Relaxed point defects in Lu3Y2Pt2In (I4cm)

Each is one defect in a periodic cell, named by the atoms that it adds and removes. Nearby atoms may have rearranged, and its site needn't be the most stable one. Unless it was free, the lattice is the bulk crystal's, which may come from another functional.

One interstitial H atom (HIn2Lu6Pt4Y4), relaxed in r2SCAN with the lattice free:
17
Lattice="-7.7066 0.007 0 7.7135 -7.7135 0 19.2839 -19.2839 6.6838" pbc="T T T"
Lu 0.101 -7.797 0.098
Pt 5.021 -6.734 0.095
Pt 1.167 -5.013 0.075
Lu -3.756 -3.94 0.098
Pt -0.972 -2.874 0.075
Pt -4.826 -1.153 0.095
Y 6.597 -12.872 1.986
Y 9.025 -10.443 1.986
Y 5.188 -9.035 2.049
Y 2.72 -6.566 2.049
In 7.815 -15.51 3.496
H 11.668 -15.514 3.533
In 3.958 -11.654 3.496
Lu 20.596 -22.013 4.977
Lu 16.724 -20.57 5.03
Lu 14.325 -18.171 5.03
Lu 10.453 -16.729 4.977
